Relaxed structures: Cm B4C(010) on P2/c YTaO4(010)

2 cells of B4C(010) on 3 of YTaO4(010), with [001] along [100]; the film is strained by +3.0% and +1.2% in the plane and −0.8% along its normal. The learned potential PET-MAD placed the film on the substrate, for up to three pairs of terminations. DFT then relaxed up to 6 Å on each side of the interface, with the rest of the substrate held and the rest of the film rigid, and the same atoms of each slab alone.

The interface (144 B, 36 C, 96 O, 24 Ta and 24 Y atoms), relaxed in r2SCAN+rVV10:
324
Lattice="5.1082 0 0 1.8044 15.775 0 0 0 51.84" pbc="T T F"
O 3.682 0.232 6.725
O 1.727 2.405 6.723
O 4.283 5.491 6.725
O 2.329 7.664 6.723
O 4.885 10.749 6.725
O 2.93 12.922 6.723
Y 5.558 3.946 7.679
Y 6.159 9.204 7.679
Y 6.761 14.463 7.679
Ta 2.702 1.316 7.838
Ta 3.303 6.575 7.838
Ta 3.905 11.833 7.838
O 1.339 0.078 8.582
O 4.068 2.553 8.584
O 1.941 5.336 8.582
O 4.67 7.811 8.584
O 2.542 10.594 8.582
O 5.271 13.069 8.584
O 1.681 2.687 9.388
O 4.328 5.2 9.388
O 2.282 7.945 9.388
O 4.929 10.458 9.388
O 2.884 13.204 9.388
O 5.531 15.717 9.388
Ta 3.005 3.943 10.082
Ta 3.606 9.202 10.082
Ta 4.207 14.46 10.082
Y 0.15 1.316 10.436
Y 0.752 6.574 10.436
Y 1.353 11.832 10.436
O 4.177 3.128 11.27
O 1.831 4.76 11.268
O 4.779 8.386 11.27
O 2.433 10.018 11.268
O 5.38 13.644 11.27
O 3.034 15.276 11.268
O 3.886 0.522 12.173
O 1.523 2.107 12.173
O 4.488 5.78 12.173
O 2.124 7.366 12.173
O 5.089 11.039 12.173
O 2.726 12.624 12.173
Y 0.451 3.944 13
Y 1.053 9.202 13
Y 1.654 14.46 13
Ta 2.705 1.315 13.386
Ta 3.306 6.573 13.386
Ta 3.907 11.831 13.386
O 1.373 0.04 14.107
O 4.036 2.59 14.107
O 1.975 5.298 14.107
O 4.637 7.848 14.107
O 2.576 10.556 14.107
O 5.239 13.106 14.107
O 1.674 2.669 14.782
O 4.337 5.219 14.782
O 2.275 7.927 14.782
O 4.938 10.477 14.782
O 2.877 13.185 14.782
O 5.539 15.735 14.782
Ta 3.005 3.944 15.503
Ta 3.607 9.202 15.503
Ta 4.208 14.46 15.503
Y 0.15 1.315 15.889
Y 0.752 6.573 15.889
Y 1.353 11.831 15.889
O 4.187 3.151 16.716
O 1.823 4.736 16.716
O 4.788 8.409 16.716
O 2.425 9.995 16.716
O 5.39 13.668 16.716
O 3.026 15.253 16.716
O 3.886 0.522 17.605
O 1.523 2.107 17.605
O 4.488 5.78 17.605
O 2.124 7.366 17.605
O 5.089 11.039 17.605
O 2.726 12.624 17.605
Y 0.451 3.944 18.432
Y 1.053 9.202 18.432
Y 1.654 14.46 18.432
Ta 2.705 1.315 18.818
Ta 3.306 6.573 18.818
Ta 3.907 11.831 18.818
O 1.373 0.04 19.539
O 4.036 2.59 19.539
O 1.975 5.298 19.539
O 4.637 7.848 19.539
O 2.576 10.556 19.539
O 5.239 13.106 19.539
O 1.674 2.669 20.214
O 4.337 5.219 20.214
O 2.275 7.927 20.214
O 4.938 10.477 20.214
O 2.877 13.185 20.214
O 5.539 15.735 20.214
Ta 3.005 3.944 20.934
Ta 3.607 9.202 20.934
Ta 4.208 14.46 20.934
Y 0.15 1.315 21.321
Y 0.752 6.573 21.321
Y 1.353 11.831 21.321
O 4.187 3.151 22.148
O 1.823 4.736 22.148
O 4.788 8.409 22.148
O 2.425 9.995 22.148
O 5.39 13.668 22.148
O 3.026 15.253 22.148
O 3.903 0.544 23.023
O 1.523 2.128 23.007
O 5.085 11.007 22.99
O 4.444 5.813 23.111
O 2.729 12.594 23.054
O 2.05 7.303 23.266
Y 6.146 9.179 23.828
Y 1.683 14.499 23.846
Y 5.52 3.956 23.914
Ta 2.698 1.334 24.217
Ta 3.948 11.82 24.224
Ta 3.323 6.48 24.444
O 5.319 13.064 24.834
O 3.279 15.751 24.839
O 3.935 2.666 25.021
O 4.559 7.975 24.981
O 2.674 10.398 24.964
O 1.967 5.129 25.059
O 1.561 2.634 25.59
O 5.043 10.474 25.619
O 3.839 0.042 25.65
O 4.264 5.25 25.706
O 2.982 13.099 25.668
O 2.36 7.754 26.118
Ta 3.667 9.174 26.266
Ta 4.313 14.495 26.315
Ta 2.898 3.885 26.354
Y 6.449 11.925 26.627
Y 0.255 1.314 26.89
O 4.579 3.498 27.386
O 5.531 13.671 27.395
O 2.444 10.101 27.538
O 3.211 15.337 27.469
O 4.791 8.729 27.897
O 2.13 4.987 27.959
Y 1.098 6.939 28.099
B 2.491 2.413 28.582
B 4.038 3.276 28.681
B 3.113 10.479 28.732
B 4.607 11.388 28.689
B 4.622 9.676 29.049
B 2.496 4.117 29.08
B 3.925 1.66 29.263
B 3.277 12.052 29.308
B 3.572 6.925 29.844
B 4.5 14.903 29.757
C 4.638 5.978 29.947
C 2.487 7.875 29.942
C 1.531 3.011 30.024
B 4.011 4.491 29.985
B 3.162 9.3 30.044
B 5.735 10.863 30.013
C 1.679 0.079 30.147
B 2.356 1.461 30.056
B 4.98 2.908 30.088
C 2.283 10.898 30.096
B 4.787 12.418 30.088
C 5.377 13.862 30.168
B 2.42 4.292 30.901
B 4.732 9.562 30.898
B 3.906 1.682 31.002
B 3.222 12.202 31.01
B 5.371 6.47 31.305
B 1.795 7.381 31.33
B 6.263 14.369 31.345
B 2.668 15.297 31.352
B 2.39 2.557 31.469
B 3.936 3.481 31.453
B 3.226 10.384 31.471
B 4.763 11.336 31.472
B 4.472 0.334 31.925
B 1.777 5.638 31.869
B 5.377 8.208 31.869
B 2.646 13.544 31.92
B 0.912 0.553 32.801
C 1.587 2.047 32.794
B 0.521 3.021 32.796
C 4.603 4.028 32.815
B 5.33 5.454 32.782
B 2.79 6.887 32.782
C 4.468 6.975 32.78
B 1.815 8.424 32.781
C 2.478 9.911 32.813
B 1.416 10.891 32.833
C 5.496 11.889 32.802
B 6.221 13.338 32.799
B 3.686 14.783 32.799
C 5.364 14.874 32.814
B 4.469 0.34 33.701
B 1.76 5.639 33.71
B 5.371 8.228 33.701
B 2.663 13.527 33.71
B 2.357 2.535 34.14
B 3.259 10.422 34.14
B 3.884 3.463 34.152
B 5.362 6.479 34.232
B 1.782 7.408 34.22
B 4.786 11.35 34.152
B 6.265 14.367 34.232
B 2.684 15.295 34.22
B 3.864 1.694 34.664
B 2.366 4.283 34.671
B 4.766 9.582 34.664
B 3.268 12.171 34.671
C 1.587 0.062 35.573
B 2.32 1.494 35.574
B 4.886 2.95 35.573
C 1.463 3.036 35.573
B 3.917 4.5 35.572
C 4.586 5.986 35.573
B 3.522 6.956 35.573
C 2.489 7.95 35.573
B 3.222 9.382 35.574
B 5.788 10.837 35.573
C 2.366 10.924 35.573
B 4.82 12.388 35.572
C 5.488 13.874 35.573
B 4.424 14.844 35.573
B 3.863 1.695 36.483
B 2.366 4.284 36.475
B 4.766 9.583 36.483
B 3.268 12.171 36.475
B 5.362 6.478 36.914
B 1.781 7.407 36.926
B 6.264 14.366 36.914
B 2.683 15.294 36.926
B 2.357 2.536 37.006
B 3.885 3.464 36.993
B 3.259 10.423 37.006
B 4.787 11.351 36.993
B 4.469 0.34 37.444
B 1.76 5.638 37.437
B 5.371 8.227 37.444
B 2.663 13.525 37.437
B 0.912 0.556 38.346
C 1.581 2.043 38.346
B 0.517 3.012 38.346
C 4.592 4.006 38.347
B 5.325 5.438 38.347
B 2.783 6.894 38.346
C 4.469 6.98 38.347
B 1.814 8.444 38.346
C 2.483 9.93 38.346
B 1.419 10.9 38.346
C 5.494 11.893 38.347
B 6.227 13.325 38.347
B 3.685 14.781 38.346
C 5.371 14.867 38.347
B 4.469 0.34 39.249
B 5.371 8.228 39.249
B 1.76 5.639 39.257
B 2.663 13.527 39.257
B 2.357 2.535 39.688
B 3.884 3.463 39.699
B 3.259 10.422 39.688
B 4.786 11.35 39.699
B 5.362 6.479 39.779
B 1.782 7.408 39.767
B 6.265 14.367 39.779
B 2.684 15.295 39.767
B 3.864 1.694 40.211
B 2.366 4.283 40.218
B 4.766 9.582 40.211
B 3.268 12.171 40.218
C 1.601 0.058 41.119
B 2.317 1.507 41.122
B 4.894 2.946 41.122
C 1.458 3.028 41.117
B 3.918 4.486 41.124
C 4.594 5.976 41.113
B 3.543 6.955 41.061
C 2.503 7.945 41.119
B 3.219 9.394 41.122
B 5.796 10.834 41.122
C 2.36 10.915 41.117
B 4.82 12.373 41.124
C 5.496 13.864 41.113
B 4.445 14.842 41.061
B 3.856 1.708 42.019
B 2.371 4.272 42.012
B 4.758 9.595 42.019
B 3.273 12.16 42.012
B 5.346 6.475 42.447
B 6.248 14.363 42.447
B 1.791 7.412 42.463
B 2.693 15.3 42.463
B 2.357 2.536 42.574
B 3.881 3.453 42.569
B 3.259 10.423 42.574
B 4.783 11.341 42.569
B 4.481 0.365 42.938
B 1.763 5.625 42.939
B 5.383 8.253 42.938
B 2.666 13.513 42.939
C 1.527 2.024 43.787
C 4.69 3.978 43.79
C 2.43 9.912 43.787
C 5.592 11.866 43.79
B 0.965 0.6 43.911
B 5.3 5.37 43.892
B 2.824 6.917 43.892
C 4.441 6.933 43.87
B 1.867 8.488 43.911
B 6.202 13.258 43.892
B 3.726 14.805 43.892
C 5.343 14.82 43.87
B 0.564 3.005 44.129
B 1.466 10.892 44.129
B 4.516 0.153 44.644
B 5.418 8.041 44.644
B 1.709 5.808 44.657
B 2.611 13.695 44.657
B 5.411 6.505 45.179
B 1.704 7.342 45.197
B 6.313 14.393 45.179
B 2.606 15.229 45.197

The strained slab of Cm B4C(010) alone (144 B and 36 C atoms), relaxed in r2SCAN+rVV10:
180
Lattice="5.1082 0 0 1.8044 15.775 0 0 0 30.24" pbc="T T F"
B 2.396 2.519 6.938
B 3.797 3.323 6.913
B 3.298 10.406 6.938
B 4.699 11.211 6.912
B 3.811 1.777 7.41
B 2.41 4.058 7.409
B 4.714 9.664 7.41
B 3.313 11.946 7.41
B 3.54 6.931 7.883
B 4.442 14.818 7.883
B 2.287 1.331 8.198
B 4.906 2.92 8.228
C 1.429 2.969 8.242
B 3.96 4.526 8.167
C 4.518 5.956 8.238
C 2.509 7.873 8.205
B 3.191 9.218 8.198
B 5.81 10.807 8.227
C 2.333 10.857 8.243
B 4.864 12.414 8.167
C 5.42 13.844 8.238
C 3.41 15.761 8.205
B 3.869 1.657 9.142
B 2.337 4.285 9.115
B 4.773 9.545 9.142
B 3.241 12.173 9.116
B 5.338 6.455 9.471
B 1.769 7.368 9.488
B 6.24 14.342 9.471
B 2.671 15.255 9.488
B 2.329 2.49 9.63
B 3.886 3.436 9.618
B 3.232 10.378 9.631
B 4.79 11.324 9.617
B 4.459 0.292 10.066
B 1.738 5.633 10.058
B 5.362 8.18 10.066
B 2.64 13.52 10.058
B 5.305 5.438 10.95
B 2.77 6.868 10.948
B 6.207 13.326 10.95
B 3.672 14.755 10.948
B 0.896 0.513 10.95
C 1.561 2.011 10.965
B 0.494 2.989 10.978
C 4.579 3.999 10.961
C 4.448 6.962 10.959
B 1.798 8.401 10.95
C 2.463 9.899 10.965
B 1.396 10.876 10.978
C 5.481 11.887 10.961
C 5.35 14.849 10.96
B 4.453 0.319 11.862
B 1.744 5.617 11.87
B 5.355 8.206 11.862
B 2.646 13.505 11.87
B 2.341 2.513 12.301
B 3.868 3.441 12.312
B 3.243 10.4 12.301
B 4.77 11.329 12.312
B 5.346 6.458 12.392
B 1.765 7.386 12.38
B 6.248 14.345 12.392
B 2.668 15.273 12.38
B 3.847 1.672 12.824
B 2.349 4.262 12.831
B 4.75 9.56 12.824
B 3.252 12.149 12.831
C 1.571 0.04 13.733
B 2.303 1.473 13.734
B 4.87 2.928 13.733
C 1.447 3.014 13.733
B 3.901 4.478 13.733
C 4.57 5.965 13.733
B 3.506 6.934 13.733
C 2.473 7.928 13.733
B 3.206 9.36 13.734
B 5.772 10.816 13.733
C 2.349 10.902 13.733
B 4.803 12.366 13.733
C 5.472 13.852 13.733
B 4.408 14.822 13.733
B 3.847 1.674 14.644
B 2.35 4.262 14.635
B 4.749 9.561 14.644
B 3.252 12.15 14.635
B 5.346 6.457 15.074
B 1.765 7.385 15.086
B 6.248 14.344 15.074
B 2.667 15.272 15.086
B 2.341 2.514 15.166
B 3.869 3.442 15.154
B 3.243 10.402 15.166
B 4.771 11.33 15.154
B 4.452 0.318 15.605
B 1.744 5.616 15.598
B 5.355 8.205 15.605
B 2.647 13.504 15.598
B 0.896 0.535 16.506
C 1.565 2.021 16.506
B 0.5 2.991 16.507
C 4.576 3.984 16.507
B 5.309 5.416 16.508
B 2.766 6.872 16.507
C 4.452 6.958 16.507
B 1.798 8.422 16.506
C 2.467 9.908 16.506
B 1.403 10.878 16.507
C 5.478 11.871 16.507
B 6.211 13.304 16.508
B 3.669 14.759 16.507
C 5.355 14.845 16.507
B 4.453 0.319 17.409
B 1.744 5.617 17.417
B 5.355 8.206 17.409
B 2.646 13.505 17.417
B 2.341 2.513 17.848
B 3.243 10.4 17.848
B 3.868 3.441 17.86
B 5.346 6.458 17.94
B 1.765 7.386 17.927
B 4.77 11.329 17.86
B 6.248 14.345 17.94
B 2.668 15.273 17.927
B 3.847 1.672 18.371
B 2.349 4.262 18.378
B 4.75 9.56 18.371
B 3.252 12.149 18.378
B 3.527 6.933 19.221
B 4.429 14.82 19.221
C 1.584 0.036 19.28
B 2.301 1.485 19.283
B 4.878 2.925 19.282
C 1.441 3.006 19.277
B 3.902 4.464 19.285
C 4.578 5.955 19.273
C 2.486 7.923 19.28
B 3.203 9.373 19.283
B 5.78 10.812 19.282
C 2.344 10.893 19.277
B 4.804 12.352 19.285
C 5.48 13.842 19.273
B 3.84 1.686 20.179
B 2.355 4.251 20.172
B 4.742 9.573 20.179
B 3.257 12.138 20.172
B 5.33 6.454 20.608
B 1.774 7.391 20.623
B 6.232 14.341 20.608
B 2.677 15.278 20.623
B 2.341 2.514 20.734
B 3.864 3.432 20.73
B 3.243 10.401 20.734
B 4.767 11.319 20.73
B 4.465 0.343 21.099
B 1.747 5.603 21.099
B 5.367 8.231 21.099
B 2.649 13.491 21.099
C 1.511 2.003 21.947
C 2.413 9.89 21.947
C 4.673 3.956 21.951
C 4.425 6.911 22.03
C 5.576 11.844 21.951
C 5.327 14.799 22.03
B 0.949 0.578 22.071
B 5.284 5.349 22.052
B 2.808 6.896 22.053
B 1.851 8.466 22.071
B 6.186 13.236 22.052
B 3.71 14.783 22.053
B 0.547 2.983 22.289
B 1.449 10.87 22.289
B 4.5 0.132 22.804
B 1.693 5.786 22.817
B 5.402 8.019 22.804
B 2.595 13.674 22.817
B 5.395 6.484 23.339
B 6.297 14.371 23.339
B 1.688 7.32 23.357
B 2.59 15.208 23.357

The interface (144 B, 36 C, 96 O, 24 Ta and 24 Y atoms), relaxed in r2SCAN+rVV10:
324
Lattice="5.1082 0 0 1.8044 15.775 0 0 0 53.76" pbc="T T F"
O 3.682 0.232 7.397
O 1.727 2.405 7.396
O 4.283 5.491 7.397
O 2.329 7.664 7.396
O 4.885 10.749 7.397
O 2.93 12.922 7.396
Y 5.558 3.946 8.352
Y 6.159 9.204 8.352
Y 6.761 14.463 8.352
Ta 2.702 1.316 8.51
Ta 3.303 6.575 8.51
Ta 3.905 11.833 8.51
O 1.339 0.078 9.254
O 4.068 2.553 9.257
O 1.941 5.336 9.254
O 4.67 7.811 9.257
O 2.542 10.594 9.254
O 5.271 13.069 9.257
O 1.681 2.687 10.06
O 4.328 5.2 10.06
O 2.282 7.945 10.06
O 4.929 10.458 10.06
O 2.884 13.204 10.06
O 5.531 15.717 10.06
Ta 3.005 3.943 10.755
Ta 3.606 9.202 10.755
Ta 4.207 14.46 10.755
Y 0.15 1.316 11.108
Y 0.752 6.574 11.108
Y 1.353 11.832 11.108
O 4.177 3.128 11.942
O 1.831 4.76 11.94
O 4.779 8.386 11.942
O 2.433 10.018 11.94
O 5.38 13.644 11.942
O 3.034 15.276 11.94
O 3.886 0.522 12.845
O 1.523 2.107 12.845
O 4.488 5.78 12.845
O 2.124 7.366 12.845
O 5.089 11.039 12.845
O 2.726 12.624 12.845
Y 0.451 3.944 13.672
Y 1.053 9.202 13.672
Y 1.654 14.46 13.672
Ta 2.705 1.315 14.059
Ta 3.306 6.573 14.059
Ta 3.907 11.831 14.059
O 1.373 0.04 14.78
O 4.036 2.59 14.78
O 1.975 5.298 14.78
O 4.637 7.848 14.78
O 2.576 10.556 14.78
O 5.239 13.106 14.78
O 1.674 2.669 15.454
O 4.337 5.219 15.454
O 2.275 7.927 15.454
O 4.938 10.477 15.454
O 2.877 13.185 15.454
O 5.539 15.735 15.454
Ta 3.005 3.944 16.175
Ta 3.607 9.202 16.175
Ta 4.208 14.46 16.175
Y 0.15 1.315 16.562
Y 0.752 6.573 16.562
Y 1.353 11.831 16.562
O 4.187 3.151 17.389
O 1.823 4.736 17.389
O 4.788 8.409 17.389
O 2.425 9.995 17.389
O 5.39 13.668 17.389
O 3.026 15.253 17.389
O 3.886 0.522 18.277
O 1.523 2.107 18.277
O 4.488 5.78 18.277
O 2.124 7.366 18.277
O 5.089 11.039 18.277
O 2.726 12.624 18.277
Y 0.451 3.944 19.104
Y 1.053 9.202 19.104
Y 1.654 14.46 19.104
Ta 2.705 1.315 19.491
Ta 3.306 6.573 19.491
Ta 3.907 11.831 19.491
O 1.373 0.04 20.211
O 4.036 2.59 20.211
O 1.975 5.298 20.211
O 4.637 7.848 20.211
O 2.576 10.556 20.211
O 5.239 13.106 20.211
O 1.674 2.669 20.886
O 4.337 5.219 20.886
O 2.275 7.927 20.886
O 4.938 10.477 20.886
O 2.877 13.185 20.886
O 5.539 15.735 20.886
Ta 3.005 3.944 21.607
Ta 3.607 9.202 21.607
Ta 4.208 14.46 21.607
Y 0.15 1.315 21.993
Y 0.752 6.573 21.993
Y 1.353 11.831 21.993
O 4.187 3.151 22.82
O 1.823 4.736 22.82
O 4.788 8.409 22.82
O 2.425 9.995 22.82
O 5.39 13.668 22.82
O 3.026 15.253 22.82
O 4.443 5.765 23.704
O 5.09 11.055 23.73
O 3.941 0.526 23.787
O 1.543 2.118 23.783
O 2.069 7.347 23.766
O 2.745 12.627 23.761
Y 5.534 3.961 24.504
Y 6.16 9.229 24.545
Y 1.673 14.424 24.563
Ta 3.322 6.617 24.941
Ta 2.72 1.285 24.97
Ta 3.925 11.823 24.973
O 4.539 7.962 25.476
O 3.359 15.613 25.498
O 4.019 2.67 25.628
O 2.608 10.516 25.6
O 1.929 5.267 25.712
O 5.265 13.118 25.671
O 4.346 5.352 26.333
O 4.988 10.431 26.352
O 1.671 2.491 26.493
O 2.229 7.84 26.498
O 2.9 13.156 26.462
O 3.813 0.088 26.563
Ta 2.986 3.944 26.865
Ta 3.644 9.141 27.12
Ta 4.205 14.537 27.072
Y 1.361 11.727 27.374
Y 0.818 6.427 27.553
Y 5.226 1.42 27.837
O 4.274 3.46 28.186
O 4.603 7.974 28.176
O 2.686 10.206 28.224
O 3.171 15.462 28.226
O 1.989 4.514 28.411
O 5.253 13.57 28.358
B 5.322 11.3 29.631
B 4.093 3.398 29.669
B 5.118 12.967 29.666
B 2.479 4.182 29.854
B 3.868 11.499 30.211
B 3.748 5.139 30.322
B 4.494 1.848 30.376
B 5.372 9.872 30.453
B 6.448 12.321 30.645
B 5.389 4.499 30.686
C 4.844 5.925 30.899
C 5.652 13.632 30.972
B 0.997 2.15 31.096
C 1.529 3.697 31.057
C 2.624 11.575 31.058
B 1.954 0.68 31.218
C 3.623 0.716 31.159
B 5.443 7.34 31.165
C 4.542 8.712 31.195
B 1.899 10.059 31.163
B 6.305 15.068 31.178
B 2.872 8.628 31.259
B 2.73 15.236 32.039
B 4.566 1.999 32.078
B 1.855 7.4 32.062
B 5.53 9.947 32.194
B 2.359 4.239 32.358
B 3.953 5.155 32.381
B 3.362 12.154 32.412
B 4.934 13.074 32.392
B 4.563 0.288 32.618
B 0.959 1.204 32.579
B 5.48 8.227 32.647
B 1.874 9.118 32.638
B 3.947 3.399 32.924
B 2.436 6.004 32.934
B 3.376 13.89 32.934
B 4.89 11.327 32.98
B 2.414 3.226 33.843
C 1.552 4.75 33.837
B 4.988 4.652 33.821
B 4.019 6.198 33.827
C 2.477 12.642 33.846
B 5.909 12.565 33.849
B 2.696 0.767 33.877
C 1.699 1.798 33.879
C 4.669 7.672 33.903
B 3.616 8.659 33.888
C 2.635 9.702 33.909
B 3.339 11.126 33.862
B 4.933 14.089 33.853
C 5.569 15.569 33.908
B 3.972 3.411 34.77
B 2.474 6 34.762
B 4.874 11.299 34.77
B 3.377 13.887 34.762
B 4.569 0.306 35.201
B 0.988 1.235 35.212
B 5.471 8.194 35.201
B 1.89 9.122 35.212
B 2.466 4.251 35.292
B 3.993 5.18 35.28
B 3.368 12.139 35.292
B 4.896 13.067 35.28
B 4.577 2.055 35.731
B 1.869 7.353 35.724
B 5.479 9.943 35.731
B 2.771 15.241 35.724
B 1.989 0.722 36.633
C 3.675 0.808 36.634
B 1.021 2.272 36.633
C 1.69 3.758 36.633
B 0.625 4.728 36.633
C 4.701 5.721 36.633
B 5.433 7.154 36.634
B 2.891 8.609 36.633
C 4.577 8.695 36.634
B 1.923 10.159 36.633
C 2.592 11.646 36.633
B 1.527 12.615 36.633
C 5.603 13.609 36.633
B 6.336 15.041 36.634
B 4.577 2.056 37.535
B 1.869 7.355 37.544
B 5.48 9.943 37.535
B 2.771 15.242 37.544
B 2.465 4.25 37.974
B 3.993 5.178 37.986
B 3.368 12.138 37.974
B 4.895 13.066 37.986
B 4.569 0.308 38.066
B 0.988 1.236 38.054
B 5.471 8.195 38.066
B 1.89 9.123 38.054
B 3.972 3.41 38.498
B 2.474 5.999 38.505
B 4.874 11.297 38.498
B 3.376 13.886 38.505
B 2.728 0.784 39.407
C 1.695 1.778 39.407
B 2.428 3.21 39.408
B 4.994 4.665 39.407
C 1.572 4.752 39.407
B 4.026 6.216 39.407
C 4.695 7.702 39.407
B 3.631 8.672 39.407
C 2.598 9.665 39.407
B 3.33 11.097 39.408
C 2.474 12.639 39.407
B 5.896 12.553 39.407
B 4.928 14.103 39.407
C 5.597 15.59 39.407
B 3.972 3.411 40.318
B 2.474 6 40.309
B 4.874 11.299 40.318
B 3.377 13.887 40.309
B 4.569 0.306 40.748
B 5.471 8.194 40.748
B 0.988 1.235 40.76
B 2.466 4.251 40.84
B 3.993 5.18 40.827
B 1.89 9.122 40.76
B 3.368 12.139 40.84
B 4.896 13.067 40.827
B 4.577 2.055 41.279
B 1.869 7.353 41.271
B 5.479 9.943 41.279
B 2.771 15.241 41.271
C 1.683 3.733 42.146
B 0.639 4.722 42.15
C 2.585 11.621 42.146
B 1.541 12.61 42.15
B 2.002 0.727 42.197
C 3.669 0.793 42.198
B 1.024 2.262 42.182
C 4.722 5.731 42.15
B 5.425 7.167 42.176
B 2.904 8.614 42.197
C 4.571 8.681 42.198
B 1.926 10.15 42.182
C 5.624 13.619 42.15
B 6.327 15.055 42.176
B 4.564 2.058 43.111
B 1.872 7.362 43.072
B 5.466 9.945 43.111
B 2.774 15.249 43.072
B 2.461 4.255 43.449
B 3.953 5.162 43.438
B 3.363 12.142 43.449
B 4.855 13.05 43.438
B 4.542 0.303 43.613
B 1.019 1.258 43.629
B 5.444 8.19 43.613
B 1.921 9.145 43.629
B 2.477 5.968 43.928
B 3.379 13.855 43.928
B 3.942 3.417 44.039
B 4.844 11.304 44.039
B 4.968 4.646 44.788
B 5.87 12.533 44.788
B 2.371 3.276 44.89
C 1.541 4.71 44.918
B 3.994 6.107 44.906
B 3.274 11.164 44.89
C 2.443 12.597 44.918
B 4.896 13.995 44.906
C 4.657 7.619 44.953
C 5.56 15.506 44.953
C 1.723 1.839 45.054
C 2.625 9.726 45.054
B 2.502 0.533 45.35
B 3.405 8.42 45.35
B 2.422 5.826 45.678
B 3.324 13.714 45.678
B 5.882 7.689 45.782
B 6.784 15.576 45.782
B 1.063 0.97 46.145
B 1.965 8.857 46.145
B 2.25 7.338 46.379
B 3.152 15.225 46.379

The strained slab of Cm B4C(010) alone (144 B and 36 C atoms), relaxed in r2SCAN+rVV10:
180
Lattice="5.1082 0 0 1.8044 15.775 0 0 0 30.24" pbc="T T F"
B 4.555 3.387 6.698
B 5.458 11.275 6.698
B 4.241 4.873 6.989
B 5.143 12.761 6.989
B 3.07 3.621 7.289
B 3.973 11.509 7.289
B 4.575 1.891 7.478
B 5.478 9.779 7.478
B 0.593 4.453 7.653
B 1.496 12.341 7.653
C 1.823 3.661 8.129
C 4.876 5.759 8.07
C 2.725 11.549 8.129
C 5.778 13.646 8.071
C 3.722 0.753 8.238
B 1.08 2.145 8.22
B 5.499 7.212 8.248
C 4.625 8.642 8.238
B 1.984 10.032 8.22
B 6.402 15.1 8.248
B 2.057 0.681 8.331
B 2.96 8.568 8.331
B 1.943 7.357 9.128
B 2.846 15.245 9.128
B 4.703 2.035 9.231
B 5.606 9.923 9.231
B 2.561 4.257 9.501
B 4.137 5.198 9.498
B 3.462 12.144 9.502
B 5.039 13.085 9.498
B 4.665 0.306 9.71
B 1.054 1.21 9.7
B 5.567 8.193 9.71
B 1.956 9.097 9.7
B 2.578 5.999 10.025
B 3.479 13.887 10.026
B 4.086 3.431 10.059
B 4.988 11.319 10.059
C 1.681 4.749 10.939
B 5.114 4.672 10.939
C 2.583 12.637 10.94
B 6.015 12.559 10.938
B 2.817 0.769 10.981
C 1.821 1.802 10.98
B 2.539 3.23 10.953
B 4.136 6.199 10.952
C 4.779 7.678 11.002
B 3.719 8.656 10.981
C 2.723 9.69 10.98
B 3.441 11.118 10.953
B 5.038 14.086 10.952
C 5.681 15.565 11.002
B 4.085 3.409 11.87
B 2.587 5.998 11.862
B 4.987 11.297 11.87
B 3.489 13.885 11.862
B 4.681 0.305 12.301
B 1.1 1.233 12.313
B 5.583 8.192 12.301
B 2.002 9.121 12.313
B 2.578 4.25 12.393
B 4.106 5.178 12.38
B 3.481 12.137 12.393
B 5.008 13.065 12.38
B 4.69 2.053 12.831
B 1.982 7.352 12.824
B 5.592 9.941 12.831
B 2.884 15.239 12.824
B 2.102 0.72 13.733
C 3.788 0.806 13.734
B 1.133 2.27 13.733
C 1.802 3.756 13.733
B 0.738 4.726 13.733
C 4.813 5.72 13.733
B 5.546 7.152 13.734
B 3.004 8.607 13.733
C 4.69 8.694 13.734
B 2.036 10.158 13.733
C 2.704 11.644 13.733
B 1.64 12.614 13.733
C 5.715 13.607 13.733
B 6.448 15.039 13.734
B 4.69 2.054 14.635
B 1.982 7.353 14.644
B 5.592 9.942 14.635
B 2.884 15.241 14.644
B 2.578 4.248 15.075
B 4.105 5.177 15.086
B 3.48 12.136 15.075
B 5.008 13.064 15.086
B 4.681 0.306 15.166
B 1.101 1.234 15.154
B 5.584 8.193 15.166
B 2.003 9.122 15.154
B 4.085 3.408 15.598
B 2.587 5.997 15.605
B 4.987 11.295 15.598
B 3.489 13.885 15.605
B 2.841 0.783 16.507
C 1.808 1.776 16.507
B 2.541 3.208 16.508
C 1.685 4.75 16.507
B 5.107 4.664 16.507
B 4.139 6.214 16.507
C 4.807 7.7 16.507
B 3.743 8.67 16.507
C 2.71 9.663 16.507
B 3.443 11.096 16.508
C 2.587 12.637 16.507
B 6.009 12.551 16.507
B 5.041 14.101 16.507
C 5.71 15.588 16.507
B 4.085 3.409 17.418
B 2.587 5.998 17.409
B 4.987 11.297 17.418
B 3.489 13.885 17.409
B 4.681 0.305 17.848
B 5.583 8.192 17.848
B 1.1 1.233 17.86
B 2.578 4.25 17.94
B 4.106 5.178 17.927
B 2.002 9.121 17.86
B 3.481 12.137 17.94
B 5.008 13.065 17.927
B 4.69 2.053 18.378
B 1.982 7.352 18.372
B 5.592 9.941 18.378
B 2.884 15.239 18.372
C 1.796 3.732 19.246
B 0.752 4.72 19.25
C 2.698 11.619 19.246
B 1.654 12.608 19.25
B 2.115 0.725 19.297
C 3.781 0.792 19.298
B 1.136 2.261 19.282
C 4.835 5.729 19.25
B 5.538 7.165 19.276
B 3.017 8.613 19.297
C 4.683 8.679 19.298
B 2.038 10.148 19.282
C 5.737 13.617 19.25
B 6.44 15.053 19.276
B 4.677 2.056 20.211
B 1.985 7.36 20.172
B 5.579 9.944 20.211
B 2.887 15.248 20.172
B 2.574 4.253 20.549
B 4.065 5.161 20.539
B 3.476 12.141 20.549
B 4.968 13.048 20.539
B 4.654 0.301 20.713
B 1.132 1.256 20.729
B 5.557 8.188 20.713
B 2.034 9.144 20.729
B 2.589 5.966 21.028
B 3.491 13.853 21.028
B 4.054 3.415 21.139
B 4.956 11.303 21.139
B 5.081 4.644 21.888
B 5.983 12.531 21.888
B 2.484 3.274 21.99
C 1.654 4.708 22.018
B 4.106 6.105 22.006
B 3.386 11.162 21.99
C 2.556 12.596 22.018
B 5.008 13.993 22.006
C 4.77 7.617 22.053
C 5.672 15.504 22.053
C 1.836 1.837 22.154
C 2.738 9.725 22.154
B 2.615 0.531 22.45
B 3.517 8.419 22.45
B 2.535 5.825 22.778
B 3.437 13.712 22.778
B 0.886 7.687 22.882
B 1.789 15.574 22.882
B 1.175 0.968 23.245
B 2.078 8.856 23.245
B 2.362 7.336 23.479
B 3.265 15.224 23.479
